Relaxed structures: amorphous SiO2/HfO2 with an oxide layer of 75% Ba and 25% Be

Each slab has the added oxide between SiO2 below and HfO2 above. Learned potentials melted, quenched and relaxed it. DFT then relaxed only its middle, for up to 12 steps.

A slab (Ba6Be2Hf24O104Si24), relaxed in r2SCAN:
160
Lattice="10.5 0 0 0 10.5 0 0 0 29" pbc="T T F"
O 8.869 8.301 5.29
O 10.175 5.834 5.411
O 0.759 0.532 5.548
O 6.502 7.397 5.537
O 6.655 10.052 5.54
O 0.396 3.266 5.593
O 6.299 2.237 5.677
O 8.28 4 5.692
O 0.887 8.255 5.852
Si 7.415 8.677 5.935
Si 10.03 7.358 5.978
Si 9.808 4.388 6.086
O 5.803 4.938 6.089
Si 6.811 3.659 6.283
Si 0.844 1.93 6.398
Si 6.358 0.833 6.521
Si 0.954 9.727 6.533
Si 6.037 6.415 6.733
O 2.39 1.992 6.961
O 4.859 0.7 7.237
O 2.43 9.941 7.201
O 7.738 0.859 7.42
O 4.779 7.23 7.374
O 9.678 7.114 7.541
O 10.222 1.77 7.598
O 7.6 8.695 7.577
O 10.159 9.803 7.555
Si 3.263 0.778 7.672
O 9.866 4.404 7.701
O 6.827 3.411 7.88
O 7.197 6.24 7.891
Si 9.21 0.554 8.067
Si 8.287 7.394 8.309
O 2.878 5.903 8.442
O 4.265 3.652 8.699
Si 3.914 7.117 8.717
O 3.441 8.621 8.99
Si 5.866 3.557 9.189
O 1.529 3.749 9.172
Si 10.42 4.126 9.195
Si 2.979 4.505 9.24
O 3.024 0.703 9.28
O 9.105 0.503 9.665
O 8.534 7.545 9.883
O 6.471 4.826 10.015
O 10.258 5.52 10.026
O 9.6 3.035 10.06
O 4.571 6.726 10.144
Si 3.014 9.721 10.082
O 5.966 2.331 10.256
O 1.486 9.262 10.531
O 3.33 4.646 10.816
Si 9.411 1.597 10.853
Si 9.402 6.576 10.877
O 3.871 10.002 11.368
Si 6.776 5.198 11.567
Si 3.929 6.039 11.605
O 2.543 7.058 11.617
Si 1.401 8.184 11.742
O 0.116 1.265 11.822
O 8.032 1.579 11.752
Ba 2.604 2.074 11.759
Si 6.544 2.257 11.815
O 8.266 5.875 11.815
O 10.4 7.478 11.779
O 5.664 6.211 12.157
O 6.752 3.79 12.36
Ba 5.913 9.219 12.591
O 5.577 1.43 12.76
O 3.644 5.365 13.104
O 1.537 8.972 13.178
O 1.224 4.445 13.741
Be 2.274 5.548 13.702
O 4.105 8.243 13.867
O 1.834 1.87 14.247
Si 2.593 8.301 14.306
Ba 10.267 0.469 14.378
O 1.965 6.812 14.543
Si 1.444 3.31 14.905
Ba 5.101 6.032 15.118
Ba 4.537 1.633 15.169
Ba 10.03 6.048 15.228
O 6.521 8.954 15.39
O 10.467 3.326 15.649
O 2.413 9.209 15.65
O 6.254 3.756 15.7
O 2.792 3.712 15.757
O 10.149 8.667 16.006
Be 1.136 8.762 16.462
Hf 6.419 9.184 17.259
O 8.529 5.099 17.37
O 1.643 7.538 17.374
O 4.652 10.341 17.415
O 4.71 2.503 17.547
O 8.213 2.559 17.535
O 4.591 5.026 17.548
O 8.162 10.387 17.462
O 1.296 2.305 17.56
Hf 6.473 3.707 17.582
O 1.175 4.907 17.621
O 1.128 9.947 17.706
Hf 10.045 3.515 17.765
Hf 2.927 3.62 17.848
O 4.941 7.76 17.764
Hf 9.585 9.007 17.936
O 7.808 7.824 18.019
Hf 3.133 8.892 17.957
Hf 1.292 6.325 19.031
Hf 1.227 0.997 19.08
Hf 4.767 1.122 19.097
Hf 8.131 1.179 19.097
Hf 4.621 6.233 19.099
Hf 8.402 6.16 19.051
O 10.064 7.412 19.108
O 9.991 2.158 19.292
O 6.444 2.322 19.321
O 2.978 2.183 19.362
O 6.517 5.268 19.376
O 3.01 7.485 19.433
O 2.979 4.946 19.529
O 9.983 4.879 19.546
O 3.027 10.172 19.522
O 6.441 10.227 19.485
O 9.864 10.194 19.565
O 1.222 0.857 21.2
O 4.726 0.853 21.199
O 8.231 0.856 21.203
O 1.226 6.108 21.212
O 4.728 6.103 21.209
O 8.234 6.105 21.207
O 1.229 3.581 21.408
O 4.726 3.576 21.397
O 8.231 3.579 21.402
O 1.23 8.828 21.4
O 4.731 8.826 21.394
O 8.234 8.828 21.397
Hf 2.979 4.695 21.695
Hf 6.479 4.694 21.689
Hf 9.98 4.697 21.696
Hf 2.981 9.943 21.679
Hf 6.482 9.944 21.683
Hf 9.982 9.947 21.686
Hf 1.228 2.105 22.79
Hf 4.727 2.105 22.785
Hf 8.229 2.108 22.79
Hf 1.231 7.361 22.795
Hf 4.732 7.359 22.789
Hf 8.233 7.359 22.79
O 2.976 0.812 23.151
O 6.478 0.812 23.156
O 9.978 0.815 23.16
O 2.98 3.254 23.222
O 6.475 3.254 23.212
O 9.978 3.256 23.222
O 2.981 6.066 23.166
O 6.484 6.064 23.16
O 9.98 6.067 23.17
O 2.984 8.509 23.213
O 6.482 8.506 23.211
O 9.982 8.511 23.217

A slab (Ba6Be2Hf24O104Si24), relaxed in r2SCAN:
160
Lattice="10.5 0 0 0 10.5 0 0 0 29" pbc="T T F"
O 4.819 0.511 5.173
O 2.461 5.691 5.336
O 5.513 8.206 5.325
O 1.726 8.403 5.44
O 7.354 10.024 5.441
O 10.147 10.12 5.413
O 2.208 0.648 5.501
O 3.628 3.132 5.527
O 5.112 5.533 5.513
O 7.657 6.452 5.478
O 10.402 6.494 5.707
Si 3.611 1.467 5.849
Si 5.764 9.775 5.768
Si 3.704 4.766 5.939
Si 6.106 6.777 5.917
Si 1.202 9.896 5.919
Si 1.471 6.856 5.974
Si 8.765 9.824 6.257
Si 8.962 6.721 6.449
O 8.879 8.307 6.854
O 8.666 0.412 7.447
O 3.866 1.414 7.45
O 5.441 9.821 7.375
O 6.324 6.992 7.522
O 1.096 9.805 7.524
O 8.414 3.063 7.595
O 3.632 4.993 7.56
O 1.766 6.825 7.583
O 8.94 5.704 7.728
Si 7.987 1.631 8.244
Si 5.03 0.634 8.267
O 6.371 1.542 8.317
Si 3.048 6.274 8.405
Si 8.961 4.293 8.525
O 4.09 7.516 8.603
O 1.394 1.559 8.757
O 0.04 3.918 8.886
Si 1.956 10.464 8.882
Si 5.703 7.346 8.951
O 3.777 0.054 9.287
Si 0.829 2.743 9.658
O 6.552 8.526 9.668
O 8.371 1.75 9.822
O 2.509 5.774 9.836
O 8.093 4.325 9.88
O 5.754 6.092 10.013
O 1.539 9.716 10.19
Si 7.713 2.972 10.746
O 6.076 2.902 10.912
O 1.155 2.814 11.149
Si 7.001 8.895 11.243
Si 2.912 5.585 11.376
O 8.621 9.201 11.391
O 3.671 4.154 11.514
Si 5.653 6.318 11.629
O 5.953 9.985 11.726
O 4.03 6.727 11.834
Ba 3.269 9.502 11.865
O 8.442 2.929 12.119
Si 5.127 3.554 12.079
O 6.646 7.485 12.073
O 1.579 5.677 12.282
O 5.901 4.968 12.492
O 0.002 7.792 12.707
Si 9.528 9.142 12.803
O 4.715 2.577 13.247
O 0.205 10.306 13.242
Si 0.693 6.515 13.422
Ba 2.054 2.89 13.539
Be 8.608 2.903 13.571
O 8.409 9.211 13.917
Ba 6.28 0.51 14.052
O 9.992 5.6 14.056
O 9.995 3.013 14.271
O 7.567 2.591 14.634
O 1.712 6.669 14.626
O 2.337 0.49 14.822
Si 0.787 10.379 14.818
Si 10.124 4.393 15.159
O 3.643 8.207 15.398
O 0.667 8.882 15.403
O 10.483 0.826 15.853
O 1.034 4.225 15.93
Be 4.963 8.534 16.024
Hf 8.819 2.021 16.142
Ba 8.579 8.152 16.14
O 7.724 0.385 16.245
O 8.926 4.317 16.201
Ba 6.274 4.451 16.193
Hf 2.066 7.745 16.284
O 5.106 10.058 16.265
O 5.955 7.438 16.362
Hf 3.456 0.773 16.741
O 4.936 2.086 16.786
O 2.122 2.122 17.625
O 1.919 6.112 17.635
O 2.186 9.704 17.579
O 7.475 2.421 17.737
Hf 6.369 0.571 17.762
O 10.068 2.342 17.895
O 7.617 6.073 17.898
O 9.886 9.496 17.925
Hf 1.033 3.91 17.982
O 7.071 9.193 18.221
Hf 0.532 0.545 18.285
Hf 6.013 7.233 18.359
O 4.114 7.964 18.625
O 4.395 0.354 18.671
O 4.831 5.511 18.668
O 9.938 4.359 19.225
Hf 3.029 6.191 19.324
Hf 8.547 2.481 19.495
Ba 4.593 2.948 19.489
Hf 8.674 9.244 19.529
Hf 3.101 9.5 19.509
O 2.199 4.315 19.631
Hf 8.635 5.856 19.579
O 9.651 7.53 19.597
O 9.597 0.683 19.763
O 7.012 0.962 19.816
O 1.77 0.472 19.927
O 7.325 4.113 20.043
O 2.014 7.798 20.035
O 7.102 7.553 20.075
O 3.153 2.442 21.623
O 8.405 2.442 21.641
O 3.148 5.941 21.622
O 8.401 5.946 21.64
O 3.154 9.455 21.624
O 8.409 9.452 21.641
O 0.623 2.442 21.828
O 5.88 2.444 21.833
O 0.621 5.941 21.824
O 5.875 5.946 21.827
O 0.626 9.444 21.829
O 5.881 9.447 21.832
Hf 1.741 0.694 22.11
Hf 6.995 0.695 22.127
Hf 1.737 4.192 22.107
Hf 6.991 4.195 22.123
Hf 1.735 7.693 22.105
Hf 6.99 7.695 22.124
Hf 4.4 2.444 23.214
Hf 9.657 2.44 23.224
Hf 4.399 5.944 23.211
Hf 9.655 5.94 23.223
Hf 4.403 9.447 23.212
Hf 9.66 9.442 23.224
O 0.307 0.691 23.644
O 3.109 0.699 23.585
O 5.55 0.694 23.646
O 8.364 0.695 23.603
O 0.302 4.191 23.642
O 3.106 4.195 23.58
O 5.546 4.197 23.641
O 8.359 4.193 23.597
O 0.303 7.689 23.639
O 3.106 7.696 23.575
O 5.545 7.694 23.643
O 8.36 7.695 23.597

A slab (Ba6Be2Hf24O104Si24), relaxed in r2SCAN:
160
Lattice="10.5 0 0 0 10.5 0 0 0 29" pbc="T T F"
O 3.666 2.724 5.242
O 3.032 5.545 5.165
O 1.016 7.548 5.199
O 10.329 9.98 5.39
O 8.821 7.913 5.466
O 4.324 0.111 5.626
O 6.169 8.656 5.59
O 1.853 0.997 5.773
O 6.963 6.157 5.83
Si 2.386 6.914 5.847
O 3.54 8.05 5.827
O 9.912 2.078 5.886
Si 3.625 4.202 5.931
Si 10.304 8.427 5.868
Si 3.38 1.358 6.093
Si 7.364 7.682 6.133
Si 0.332 0.782 6.208
Si 4.714 9.126 6.171
O 7.902 3.769 6.318
O 5.187 4.408 6.298
O 10.488 4.592 6.61
Si 6.7 4.818 6.676
Si 9.413 3.357 6.753
O 2.556 3.998 7.154
O 1.871 6.428 7.33
O 10.494 8.426 7.498
Si 1.29 4.928 7.566
O 3.558 1.579 7.7
O 7.48 7.823 7.733
O 0.295 0.471 7.812
O 4.841 9.188 7.772
O 9.469 2.91 8.314
O 6.757 5.049 8.287
Si 10.331 9.633 8.588
O 4.723 3.605 8.914
Si 3.839 2.252 9.111
O 0.871 4.967 9.122
O 8.811 9.696 9.102
Si 7.559 8.636 9.153
Si 4.81 9.882 9.241
Si 6.211 4.105 9.552
O 6.316 9.542 9.679
O 4.651 0.952 9.774
O 7.35 2.844 9.755
Si 8.958 3.232 9.806
O 0.86 9.281 9.814
O 2.431 2.454 9.879
O 3.569 9.123 9.924
O 8.807 4.753 10.317
O 2.206 6.939 10.377
O 7.739 7.629 10.382
Si 2.174 8.564 10.504
Si 1.186 5.693 10.55
O 10.237 2.574 10.672
O 5.907 4.759 10.945
Si 1.359 2.812 11.091
O 1.735 4.417 11.406
O 10.445 6.316 11.353
Si 9.095 5.471 11.739
Si 7.433 7.86 11.991
O 2.167 9.066 12.03
O 1.705 1.895 12.339
O 5.837 7.979 12.355
O 8.02 6.394 12.495
O 8.278 8.987 12.713
Ba 4.194 0.785 12.801
O 9.389 4.33 12.812
Ba 10.318 10.474 12.812
Ba 4.655 5.037 13.023
O 3.613 7.669 13.74
Si 2.249 8.619 13.679
Si 5.243 8.018 13.941
O 0.858 7.929 13.966
O 9.732 2.187 14.263
Si 9.195 3.745 14.312
O 2.412 10.088 14.301
O 4.258 2.779 14.48
O 5.31 9.53 14.456
O 7.683 3.339 14.737
O 5.964 6.804 14.664
Ba 9.175 7.54 15.005
Ba 1.674 2.026 15.151
O 10.045 4.68 15.341
O 9.818 0.027 15.735
Hf 8.439 1.509 15.812
Be 5.255 10.283 15.827
Be 4.446 2.309 15.902
O 6.678 0.556 16.032
O 4.088 0.826 16.3
Ba 6.62 4.903 16.562
O 8.949 3.046 17.098
O 4.572 3.235 17.173
O 5.077 9.237 17.202
O 1.589 3.489 17.328
O 8.78 6.051 17.336
O 4.601 6.129 17.406
O 8.486 8.711 17.369
O 1.466 8.812 17.354
O 1.455 0.818 17.494
Hf 10.313 4.73 17.534
O 1.5 6 17.465
Hf 3.127 10.004 17.68
Hf 10.281 10.001 17.738
O 8.507 0.738 17.791
Hf 3.17 4.799 17.884
Hf 6.902 9.91 17.868
O 6.773 3.245 18.939
Hf 1.493 2.201 18.991
Hf 5.02 2.312 19.042
Hf 8.558 2.32 19.042
Hf 5.017 7.324 18.972
Hf 8.485 7.251 18.952
Hf 1.453 7.417 18.95
O 3.3 8.518 19.074
O 10.286 3.408 19.184
O 6.71 8.488 19.221
O 10.219 8.536 19.186
O 3.361 0.797 19.263
O 6.464 0.742 19.35
O 10.326 0.821 19.443
O 3.251 3.375 19.367
O 10.257 6.012 19.409
O 6.731 6.054 19.399
O 3.186 6.027 19.497
O 1.482 1.929 21.092
O 4.989 1.931 21.087
O 8.492 1.925 21.096
O 1.478 7.176 21.092
O 4.987 7.176 21.088
O 8.483 7.175 21.092
O 8.483 4.647 21.281
O 1.482 4.651 21.281
O 4.985 4.654 21.281
O 1.486 9.904 21.284
O 4.99 9.906 21.272
O 8.492 9.9 21.283
Hf 3.239 0.523 21.57
Hf 6.743 0.523 21.57
Hf 10.239 0.524 21.581
Hf 3.233 5.772 21.574
Hf 6.736 5.772 21.575
Hf 10.231 5.77 21.574
Hf 1.484 3.187 22.673
Hf 4.986 3.188 22.67
Hf 8.485 3.187 22.677
Hf 1.483 8.438 22.672
Hf 4.986 8.441 22.665
Hf 8.485 8.435 22.674
O 3.241 1.899 23.038
O 6.737 1.9 23.039
O 6.736 7.15 23.044
O 10.233 7.146 23.044
O 3.234 7.151 23.038
O 10.239 1.898 23.053
O 3.234 4.34 23.101
O 6.734 4.341 23.105
O 10.233 4.339 23.101
O 3.24 9.59 23.095
O 6.734 9.591 23.096
O 10.236 9.588 23.108

A slab (Ba6Be2Hf24O104Si24), relaxed in r2SCAN:
160
Lattice="10.5 0 0 0 10.5 0 0 0 29" pbc="T T F"
O 9.397 2.346 5.29
O 0.727 4.237 5.323
O 8.346 4.826 5.297
Si 9.644 3.925 5.691
O 1.41 1.772 5.759
O 10.32 10.194 5.781
O 6.551 6.678 5.903
O 3.377 3.662 5.967
Si 10.37 1.303 6.076
Si 1.814 3.294 6.17
O 2.364 9.515 6.285
Si 7.235 5.285 6.413
O 4.699 8.564 6.509
O 6.019 4.172 6.558
Si 0.819 9.331 6.735
O 4.219 6.012 6.828
Si 5.361 7.169 6.895
Si 4.443 4.417 6.951
O 0.429 7.787 7.064
O 9.6 4.135 7.278
Si 3.451 9.07 7.413
O 9.992 1.498 7.657
O 1.483 3.366 7.768
O 7.773 5.666 7.923
O 0.869 9.965 8.235
O 2.749 7.837 8.25
Si 0.24 4.218 8.397
Si 1.226 7.245 8.412
O 5.928 7.349 8.423
O 4.053 10.207 8.416
O 4.112 3.984 8.476
O 0.948 5.666 8.508
Si 10.428 0.563 8.911
Si 7.208 6.644 9.129
O 9.201 10.19 9.439
O 8.408 7.657 9.577
O 9.931 3.745 9.783
Si 3.55 4.501 9.904
O 1.221 7.659 9.996
Si 4.144 10.436 10.023
O 0.632 1.384 10.104
O 3.385 6.117 10.133
O 3.114 1.143 10.222
O 2.149 3.694 10.206
O 6.615 5.975 10.477
Si 8.77 9.004 10.48
Si 2.787 7.593 10.606
O 3.679 8.956 10.582
O 5.492 0.541 10.66
O 7.864 1.851 10.682
Si 1.967 2.14 10.695
O 4.579 3.888 10.979
Si 8.998 3.008 11.091
O 7.454 9.633 11.151
Si 6.956 0.658 11.389
O 8.195 4.343 11.557
O 9.869 8.695 11.572
Ba 10.301 6.194 11.914
Si 7.143 5.508 11.975
O 2.413 7.488 12.177
O 1.976 2.164 12.281
O 9.858 2.523 12.321
Si 4.534 4.174 12.562
O 7.917 6.599 12.809
O 5.933 4.901 12.907
O 3.299 5.168 12.944
O 6.959 0.868 12.994
Ba 0.398 10.465 13.031
O 4.301 2.819 13.405
Si 2.778 6.64 13.526
Si 2.862 1.995 13.682
O 2.99 0.427 13.864
O 1.282 6.387 14.146
O 3.853 7.216 14.519
Si 7.362 0.838 14.597
O 8.953 0.423 14.838
O 2.06 2.772 14.812
Ba 10 3.092 15.143
O 7.104 2.318 15.221
Ba 6.945 7.381 15.399
O 6.46 10.242 15.424
Ba 3.707 4.579 15.719
O 1.089 9.025 15.741
O 9.253 8.165 15.805
Hf 0.329 6.902 15.945
Ba 3.626 9.54 15.875
O 9.406 5.457 16.057
Hf 10.037 9.913 16.538
Be 6.462 2.324 16.631
O 1.636 5.373 16.771
O 0.017 1.377 16.999
Be 6.82 10.285 16.994
O 5.286 3.196 17.192
O 4.761 6.47 17.425
O 6.986 1.194 17.587
O 7.168 8.997 17.638
O 3.898 0.791 17.925
O 7.328 6.325 17.873
O 0.047 6.919 17.972
Hf 9.071 5.301 18.108
O 7.707 3.759 18.258
Hf 5.892 4.88 18.36
O 0.189 9.815 18.446
O 2.834 8.562 18.545
O 10.339 3.813 18.628
Hf 1.635 4.74 18.615
O 3.719 4.626 18.743
O 2.076 2.769 18.799
Hf 0.412 1.474 18.948
Hf 4.071 2.51 19.099
Hf 3.896 6.978 19.174
Hf 7.145 7.863 19.324
Hf 7.254 2.082 19.402
Hf 3.796 10.048 19.438
O 5.238 8.613 19.533
Hf 10.473 8.099 19.592
O 9.069 1.307 19.811
O 5.733 3.457 19.809
O 5.46 0.942 19.914
O 5.699 6.186 19.93
O 1.991 6.287 19.879
O 9.072 6.31 19.893
O 8.765 8.867 19.861
O 2.075 0.556 19.956
O 0.292 2.222 21.538
O 3.798 2.218 21.535
O 7.298 2.22 21.536
O 0.29 7.473 21.55
O 3.797 7.469 21.547
O 7.298 7.472 21.549
O 0.3 4.946 21.743
O 3.8 4.944 21.739
O 7.301 4.945 21.741
O 0.299 10.193 21.736
O 3.799 10.191 21.733
O 7.3 10.191 21.736
Hf 2.049 0.807 22.019
Hf 5.551 0.806 22.019
Hf 9.049 0.809 22.021
Hf 2.049 6.059 22.033
Hf 5.551 6.058 22.032
Hf 9.049 6.062 22.036
Hf 0.3 3.47 23.125
Hf 3.8 3.469 23.122
Hf 7.301 3.469 23.124
Hf 0.298 8.726 23.131
Hf 3.799 8.725 23.128
Hf 7.299 8.724 23.13
O 2.048 2.176 23.489
O 5.549 2.175 23.491
O 9.048 2.177 23.496
O 2.046 7.43 23.503
O 5.548 7.429 23.504
O 9.046 7.43 23.511
O 2.05 9.872 23.55
O 2.053 4.617 23.555
O 5.55 4.616 23.554
O 9.051 4.618 23.557
O 5.548 9.871 23.55
O 9.049 9.873 23.553

A slab (Ba6Be2Hf24O104Si24), relaxed in r2SCAN:
160
Lattice="10.5 0 0 0 10.5 0 0 0 29" pbc="T T F"
O 9.19 0.723 5.099
O 6.332 1.3 5.079
O 3.861 0.31 5.242
O 1.359 10.039 5.325
O 3.289 8.157 5.505
O 3.444 5.372 5.658
Si 7.74 1.018 5.853
Si 4.929 1.329 5.932
Si 2.856 9.693 5.888
Si 10.483 0.13 5.97
O 4.402 2.863 6.012
Si 3.821 6.833 6.285
O 5.456 6.79 6.302
Si 3.469 4.04 6.608
O 7.414 4.981 6.571
O 7.447 10.14 6.635
O 1.947 3.514 6.657
O 8.003 7.577 6.668
O 0.426 1.409 6.84
O 7.867 2.301 6.84
O 9.841 3.925 6.806
O 9.927 9.384 6.844
Si 6.879 6.454 6.996
Si 0.567 2.962 7.232
Si 8.284 3.799 7.267
Si 8.409 9.022 7.273
O 5.157 0.792 7.466
O 3.045 9.826 7.518
O 3.082 6.84 7.763
O 3.98 4.497 8.113
O 5.314 8.679 8.286
Si 4.472 10.071 8.291
O 6.716 6.516 8.616
O 0.556 2.949 8.85
O 8.104 3.951 8.859
O 8.279 9.181 8.865
Si 3.538 5.803 8.984
Si 5.825 7.577 9.404
Ba 0.999 8.488 9.377
O 0.329 0.344 9.74
O 4.028 10.467 9.784
O 4.528 6.752 9.856
Si 0.133 1.875 10.026
O 2.503 5.372 10.148
Si 8.389 3.681 10.424
O 9.099 2.238 10.466
Si 8.188 8.866 10.485
O 6.748 8.018 10.636
O 9.51 8.203 10.972
O 9.252 4.882 11.08
O 5.024 1.908 11.194
O 7.004 3.636 11.209
Si 4.268 0.474 11.328
O 4.681 4.564 11.344
O 0.946 2.266 11.379
O 7.814 10.18 11.39
O 1.927 8.487 11.628
Si 3.186 5.105 11.655
Si 5.578 3.279 11.859
O 5.24 9.844 11.993
O 0.738 6.176 12.188
O 3.017 0.599 12.299
O 2.501 3.953 12.521
Si 9.889 5.338 12.531
O 3.259 6.444 12.566
Si 6.724 10.109 12.614
Ba 0.187 10.222 12.64
Si 1.811 7.31 12.69
Si 1.191 3.034 12.765
O 10.439 3.933 13.22
Ba 6.404 6.189 13.342
O 5.66 3.399 13.442
O 6.727 0.971 13.462
O 8.913 6.069 13.537
Be 3.086 1.442 13.596
O 7.047 9.015 13.761
O 1.634 2.001 13.915
O 1.534 7.836 14.178
Be 5.726 2.045 14.313
O 4.211 1.528 14.576
Ba 3.955 9.076 14.768
O 9.451 10.405 14.762
Hf 7.633 0.037 15.238
O 5.119 6.901 15.358
O 6.934 2.089 15.589
Ba 9.983 7.147 15.794
Ba 2.663 3.17 16.161
O 5.794 10.02 16.179
O 8.71 4.117 16.426
Si 7.28 3.328 16.585
O 6.099 4.424 16.579
O 8.178 9.312 16.924
Hf 5.187 6.151 17.125
O 3.409 5.313 17.496
O 4.31 8.059 17.887
Hf 6.168 9.211 17.866
O 0.087 5.642 17.975
O 6.877 7.226 17.968
O 7.632 2.634 18.062
O 0.603 2.701 18.116
O 0.308 8.277 18.131
O 3.852 2.82 18.307
Hf 9.53 4.016 18.285
Hf 9.191 9.24 18.67
O 4.79 10.425 18.909
O 7.321 10.236 19.207
Hf 3.512 4.589 19.347
O 9.719 0.431 19.39
O 5.351 5.455 19.417
O 8.444 5.208 19.492
O 2.338 0.277 19.634
Hf 0.528 6.828 19.607
Hf 3.768 8.824 19.631
Hf 3.998 1.537 19.747
Hf 0.779 1.597 19.75
Hf 7.641 1.61 19.781
Hf 7.032 6.45 19.848
O 1.93 5.487 19.931
O 9.315 2.776 20.214
O 9.087 7.865 20.162
O 5.804 2.422 20.276
O 2.38 2.866 20.33
O 2.053 8.097 20.265
O 5.616 8.163 20.268
O 0.446 1.528 21.904
O 3.943 1.528 21.905
O 7.445 1.528 21.905
O 0.447 6.779 21.908
O 3.944 6.778 21.909
O 7.442 6.78 21.909
O 0.444 4.05 22.096
O 3.944 4.05 22.101
O 7.445 4.05 22.099
O 0.444 9.299 22.099
O 3.947 9.302 22.098
O 7.443 9.3 22.102
Hf 2.194 2.932 22.389
Hf 5.694 2.933 22.389
Hf 9.194 2.932 22.389
Hf 2.195 8.182 22.392
Hf 5.693 8.181 22.395
Hf 9.194 8.182 22.393
Hf 0.445 0.267 23.485
Hf 3.946 0.267 23.487
Hf 7.445 0.265 23.488
Hf 0.445 5.515 23.487
Hf 3.944 5.516 23.49
Hf 7.444 5.516 23.488
O 2.193 1.556 23.862
O 5.695 1.55 23.857
O 9.194 1.552 23.858
O 2.192 4.364 23.916
O 5.695 4.361 23.918
O 9.195 4.362 23.916
O 2.194 6.806 23.864
O 5.691 6.801 23.864
O 9.195 6.803 23.862
O 2.196 9.616 23.915
O 5.694 9.61 23.923
O 9.195 9.612 23.92

A slab (Ba6Be2Hf24O104Si24), relaxed in r2SCAN:
160
Lattice="10.5 0 0 0 10.5 0 0 0 29" pbc="T T F"
O 3.067 4.83 5.163
O 4.667 7.1 5.231
O 5.625 4.54 5.283
O 2.52 8.545 5.358
O 5.421 1.825 5.543
O 1.335 2.779 5.572
O 0.708 10.421 5.615
Si 4.436 5.567 5.677
O 0.04 7.7 5.692
O 4.965 9.688 5.675
O 9.241 5.176 5.803
O 7.597 3.036 6.042
Si 4.02 8.399 5.967
O 3.071 0.876 6.064
Si 5.995 3.208 6.147
Si 1.106 8.886 6.075
Si 1.522 1.25 6.178
Si 2.011 4.146 6.205
Si 4.64 0.647 6.309
Si 10.241 6.297 6.47
O 1.077 5.396 6.659
Si 8.636 4.002 6.772
O 4.352 5.691 7.297
O 9.753 3.099 7.513
O 2.792 3.655 7.558
O 3.855 8.33 7.597
O 1.115 1.322 7.723
O 5.402 3.393 7.672
O 1.316 8.785 7.702
O 5.012 0.699 7.893
O 7.817 4.798 7.929
O 9.558 6.74 7.89
Si 4.153 4.334 8.156
Si 10.461 2.067 8.531
Si 2.661 8.774 8.619
Si 8.626 5.834 8.858
O 2.91 10.216 9.204
Si 4.202 0.664 9.367
O 7.465 6.855 9.374
O 0.87 3.048 9.496
O 9.611 1.171 9.567
O 3.479 2.088 9.711
O 4.186 4.721 9.705
O 2.731 7.659 9.787
O 9.38 5.247 10.148
Si 2.064 2.496 10.445
O 4.949 0.151 10.738
O 5.315 7.452 10.745
Si 6.915 7.35 10.802
Si 10.238 1.01 11.087
Si 3.711 7.495 11.067
O 1.35 1.214 11.152
O 7.676 8.717 11.231
Si 3.807 4.593 11.283
O 2.455 3.696 11.443
O 9.991 9.996 11.538
Si 9.148 5.873 11.63
O 3.345 6.099 11.803
O 9.834 7.333 11.82
O 7.526 6.205 11.87
O 9.57 2.085 12.101
O 3.436 8.733 12.052
Si 9.067 8.786 12.099
O 4.939 4.109 12.263
Si 4.421 10.052 12.296
O 9.679 4.788 12.662
O 3.632 0.661 13.123
Ba 6.012 1.986 13.06
O 5.645 9.569 13.214
Si 9.568 3.273 13.274
O 8.891 9.021 13.656
O 8.112 3.097 13.915
O 0.3 3.062 14.276
Ba 3.989 5.162 14.512
Ba 0.092 0.219 14.682
Ba 7.834 7.022 14.762
Ba 3.872 8.994 15.278
O 5.899 3.131 15.512
O 1.409 8.663 15.471
O 9.149 4.806 15.706
O 1.365 6.044 15.663
O 2.553 3.601 15.801
O 5.453 6.859 15.927
Hf 7.814 3.35 15.995
Hf 0.63 4.176 16.043
O 9.03 1.694 16.105
Si 0.847 7.443 16.361
O 9.702 7.444 16.536
Be 3.601 3.547 16.864
Ba 5.714 1.001 17.35
O 4.243 4.744 17.604
O 0.631 2.613 17.663
O 7.38 5.037 17.715
O 3.452 10.206 17.748
O 3.687 2.394 17.832
Hf 5.565 6.289 17.846
O 7.895 10.272 17.826
O 7.588 2.53 17.906
O 0.113 5.099 17.878
O 1.344 7.57 17.938
O 0.482 10.492 17.914
Hf 9.268 1.276 18.121
Hf 8.986 6.356 18.167
Hf 2.111 1.259 18.343
O 7.135 7.54 18.336
O 4.046 7.396 18.561
Be 2.391 6.852 19.076
O 9.399 7.924 19.411
Hf 7.659 9.179 19.426
Hf 4.012 3.8 19.493
Hf 7.365 3.79 19.487
Hf 0.469 3.925 19.469
Hf 0.551 9.054 19.455
Hf 3.812 9.165 19.47
O 9.318 2.723 19.633
O 5.666 2.697 19.672
O 5.716 9.929 19.718
O 2.16 2.744 19.785
O 5.69 5.272 19.848
O 2.263 5.374 19.776
O 9.095 5.268 19.922
O 9.288 10.47 19.942
O 2.199 0.05 19.957
O 2.184 8.034 20.112
O 0.464 4.12 21.579
O 3.961 4.118 21.581
O 7.46 4.119 21.579
O 0.462 9.37 21.577
O 3.961 9.368 21.578
O 7.462 9.369 21.576
O 0.464 1.397 21.772
O 3.963 1.396 21.773
O 7.462 1.395 21.771
O 0.463 6.646 21.773
O 3.962 6.644 21.776
O 7.463 6.645 21.771
Hf 2.212 0.283 22.062
Hf 5.712 0.282 22.061
Hf 9.213 0.283 22.061
Hf 2.212 5.532 22.064
Hf 5.712 5.532 22.064
Hf 9.213 5.532 22.063
Hf 0.463 2.868 23.162
Hf 3.963 2.867 23.163
Hf 7.463 2.867 23.162
Hf 0.463 8.119 23.162
Hf 3.964 8.118 23.163
Hf 7.463 8.118 23.159
O 2.21 4.162 23.539
O 5.712 4.163 23.538
O 9.212 4.161 23.535
O 2.21 9.413 23.536
O 5.713 9.413 23.535
O 9.211 9.412 23.533
O 2.213 1.72 23.587
O 5.713 1.722 23.586
O 9.212 1.72 23.585
O 2.212 6.971 23.588
O 5.714 6.973 23.586
O 9.213 6.971 23.587
